Relaxed crystal structures

MnAlSn (Cmcm), relaxed in r2SCAN:
{"group": "Cmcm", "cell": {"a": 3.078, "b": 22.063, "c": 3.197}, "sites": [["Mn", "4c", 0, 0.1508, 0.25], ["Al", "4c", 0, 0.286, 0.25], ["Sn", "4c", 0, 0.4347, 0.25]]}

Mn2Al2Sn3Si2 (Immm), relaxed in r2SCAN:
{"group": "Immm", "cell": {"a": 3.007, "b": 2.977, "c": 34.45}, "sites": [["Sn", "2a", 0, 0, 0], ["Sn", "4j", 0.5, 0, 0.0878], ["Mn", "4j", 0.5, 0, 0.1987], ["Si", "4j", 0.5, 0, 0.2698], ["Al", "4j", 0.5, 0, 0.3437]]}

Mn2Al2Sn3Si2 (I4/mmm), no spin, relaxed in r2SCAN:
{"group": "I4/mmm", "cell": {"a": 2.97, "c": 36.671}, "sites": [["Sn", "2a", 0, 0, 0], ["Sn", "4e", 0, 0, 0.0837], ["Al", "4e", 0, 0, 0.161], ["Si", "4e", 0, 0, 0.2311], ["Mn", "4e", 0, 0, 0.2981]]}

Mn2Ga2Sn3Si2 (I4/mmm), relaxed in r2SCAN:
{"group": "I4/mmm", "cell": {"a": 2.974, "c": 36.642}, "sites": [["Sn", "2a", 0, 0, 0], ["Sn", "4e", 0, 0, 0.0844], ["Ga", "4e", 0, 0, 0.1601], ["Si", "4e", 0, 0, 0.2311], ["Mn", "4e", 0, 0, 0.2979]]}

Mn2Ga2Sn3Si2 (I4/mmm), relaxed in PBEsol:
{"group": "I4/mmm", "cell": {"a": 2.961, "c": 36.516}, "sites": [["Sn", "2a", 0, 0, 0], ["Sn", "4e", 0, 0, 0.0839], ["Ga", "4e", 0, 0, 0.1593], ["Si", "4e", 0, 0, 0.2309], ["Mn", "4e", 0, 0, 0.2983]]}

Mn2Sn3Si4 (I4/mmm), relaxed in r2SCAN:
{"group": "I4/mmm", "cell": {"a": 2.955, "c": 36.141}, "sites": [["Sn", "2a", 0, 0, 0], ["Sn", "4e", 0, 0, 0.0871], ["Si", "4e", 0, 0, 0.1612], ["Si", "4e", 0, 0, 0.231], ["Mn", "4e", 0, 0, 0.3008]]}

Mn2AlSn3Si3 (I4mm), relaxed in r2SCAN:
{"group": "I4mm", "cell": {"a": 2.956, "c": 36.42}, "sites": [["Sn", "2a", 0, 0, 0], ["Sn", "2a", 0, 0, 0.0835], ["Al", "2a", 0, 0, 0.161], ["Si", "2a", 0, 0, 0.2317], ["Mn", "2a", 0, 0, 0.3016], ["Mn", "2a", 0, 0, 0.7033], ["Si", "2a", 0, 0, 0.7695], ["Si", "2a", 0, 0, 0.8388], ["Sn", "2a", 0, 0, 0.9124]]}

Mn3Al2Sn5Si4 (P4/mmm), relaxed in r2SCAN:
{"group": "P4/mmm", "cell": {"a": 2.993, "c": 28.085}, "sites": [["Mn", "1a", 0, 0, 0], ["Si", "2h", 0.5, 0.5, 0.0435], ["Si", "2g", 0, 0, 0.0919], ["Mn", "2h", 0.5, 0.5, 0.1281], ["Al", "2g", 0, 0, 0.1834], ["Sn", "2g", 0, 0, 0.2829], ["Sn", "2g", 0, 0, 0.39], ["Sn", "1b", 0, 0, 0.5]]}

Mn2AlSn3Si3 (Cmcm), relaxed in r2SCAN:
{"group": "Cmcm", "cell": {"a": 4.152, "b": 37.434, "c": 4.146}, "sites": [["Si", "4c", 0, 0.0189, 0.25], ["Al", "4c", 0, 0.089, 0.25], ["Sn", "4c", 0, 0.1654, 0.25], ["Sn", "4c", 0, 0.2425, 0.25], ["Sn", "4c", 0, 0.3452, 0.25], ["Si", "4c", 0, 0.4152, 0.25], ["Si", "4c", 0, 0.4818, 0.25], ["Mn", "4c", 0, 0.548, 0.25], ["Mn", "4c", 0, 0.9522, 0.25]]}

Mn2AlSn3Si3 (Cmmm), relaxed in r2SCAN:
{"group": "Cmmm", "cell": {"a": 4.184, "b": 74.735, "c": 4.172}, "sites": [["Sn", "4i", 0, 0.0192, 0], ["Sn", "4i", 0, 0.0765, 0], ["Sn", "4i", 0, 0.1154, 0], ["Al", "4i", 0, 0.1533, 0], ["Si", "4i", 0, 0.1885, 0], ["Mn", "4i", 0, 0.2228, 0], ["Si", "4i", 0, 0.2603, 0], ["Si", "4i", 0, 0.2931, 0], ["Mn", "4i", 0, 0.3255, 0], ["Mn", "4j", 0, 0.1747, 0.5], ["Si", "4j", 0, 0.2072, 0.5], ["Al", "4j", 0, 0.2404, 0.5], ["Mn", "4j", 0, 0.2769, 0.5], ["Si", "4j", 0, 0.3112, 0.5], ["Si", "4j", 0, 0.3446, 0.5], ["Sn", "4j", 0, 0.3797, 0.5], ["Sn", "4j", 0, 0.4324, 0.5], ["Sn", "4j", 0, 0.471, 0.5]]}

Mn2AlSn3Si3 (I4/mmm), relaxed in r2SCAN:
{"group": "I4/mmm", "cell": {"a": 2.985, "c": 70.7}, "sites": [["Mn", "4e", 0, 0, 0.1677], ["Mn", "4e", 0, 0, 0.2812], ["Al", "4e", 0, 0, 0.2385], ["Sn", "4e", 0, 0, 0.3897], ["Sn", "4e", 0, 0, 0.4349], ["Sn", "4e", 0, 0, 0.4783], ["Si", "4e", 0, 0, 0.2031], ["Si", "4e", 0, 0, 0.3161], ["Si", "4e", 0, 0, 0.3518]]}
